Relaxed structures from a DFT study of the gas-phase ligand exchange Rh(cod)Cp + AlH3 → RhH(cod) + AlH2Cp; cod: 1,5-cyclooctadiene

They can include metastable forms and fragments. Learned potentials proposed many of the starting structures.

The products' complex (1 Al, 13 C, 20 H and 1 Rh atoms, singlet), relaxed in ωB97X-D3(BJ):
35
pbc="F F F"
Rh 0.21 0.654 -0.59
C 1.102 1.978 0.899
H 1.956 2.435 0.386
C 1.244 0.656 1.306
H 2.206 0.171 1.11
C 0.364 -0.074 2.297
H 0.692 0.147 3.331
H 0.531 -1.151 2.145
C -1.137 0.227 2.138
H -1.422 1.114 2.721
H -1.714 -0.609 2.563
C -1.55 0.416 0.687
H -2.082 -0.425 0.23
C -1.619 1.639 0.033
H -2.236 1.691 -0.871
C -1.226 2.982 0.612
H -1.079 3.67 -0.235
H -2.059 3.401 1.207
C 0.065 2.943 1.451
H 0.5 3.954 1.477
H -0.158 2.689 2.498
C 1.235 -2.678 -0.695
H 1.971 -2.55 0.1
C 1.524 -2.66 -2.094
H 2.511 -2.761 -2.554
C 0.255 -2.822 -2.786
H 0.136 -2.957 -3.863
C -0.752 -2.907 -1.806
H -1.822 -2.983 -2.006
C -0.149 -2.821 -0.529
H -0.68 -2.803 0.424
Al 0.851 -0.71 -2.493
H -0.653 -0.014 -1.869
H 1.286 -0.204 -3.937
H 1.697 0.363 -1.286

The reactants' complex (1 Al, 13 C, 20 H and 1 Rh atoms, singlet), relaxed in ωB97X-D3(BJ):
35
pbc="F F F"
Rh 0.409 -0.081 0.571
C 0.179 -1.503 -0.967
H 1.034 -2.187 -0.921
C 0.412 -0.259 -1.593
H 1.414 -0.107 -2.006
C -0.711 0.513 -2.287
H -1.422 -0.21 -2.714
H -0.279 1.064 -3.133
C -1.422 1.505 -1.353
H -2.49 1.609 -1.62
H -0.974 2.5 -1.48
C -1.31 1.116 0.109
H -1.346 1.949 0.819
C -1.71 -0.156 0.57
H -2.007 -0.229 1.621
C -2.271 -1.237 -0.347
H -2.795 -0.765 -1.191
H -3.036 -1.813 0.198
C -1.171 -2.186 -0.844
H -1.451 -2.655 -1.806
H -1.055 -3.01 -0.122
C 2.45 -0.433 1.365
H 3.331 -0.516 0.73
C 1.968 0.776 1.953
H 2.431 1.757 1.89
C 0.78 0.451 2.672
H 0.158 1.158 3.221
C 0.605 -0.979 2.64
H -0.197 -1.537 3.121
C 1.631 -1.518 1.835
H 1.756 -2.569 1.577
Al 1.627 2.145 -0.528
H 1.074 3.263 0.487
H 1.211 2.397 -2.048
H 3.179 1.746 -0.417

An intermediate (1 Al, 13 C, 20 H and 1 Rh atoms, singlet), relaxed in ωB97X-D3(BJ):
35
pbc="F F F"
Rh 0.296 0.323 0.069
C -0.209 -1.561 -0.954
H 0.451 -2.305 -0.497
C 0.35 -0.721 -1.9
H 1.42 -0.837 -2.104
C -0.437 0.065 -2.934
H -1.365 -0.473 -3.176
H 0.144 0.099 -3.868
C -0.74 1.499 -2.472
H -1.588 1.92 -3.043
H 0.128 2.139 -2.698
C -1.001 1.602 -0.984
H -0.879 2.614 -0.58
C -1.773 0.707 -0.218
H -2.18 1.094 0.722
C -2.521 -0.498 -0.774
H -2.854 -0.287 -1.801
H -3.439 -0.646 -0.186
C -1.685 -1.787 -0.715
H -2.073 -2.538 -1.428
H -1.787 -2.228 0.288
C 2.699 0.645 2.662
H 3.065 1.404 3.356
C 1.728 -0.363 2.983
H 1.478 -0.715 3.989
C 1.491 -1.119 1.78
H 0.921 -2.047 1.736
C 2.287 -0.556 0.746
H 2.54 -1.051 -0.193
C 3.019 0.544 1.316
H 3.708 1.19 0.77
Al -0.093 0.667 2.618
H -0.109 1.998 3.5
H 0.351 1.535 1.16
H -1.34 -0.314 2.83
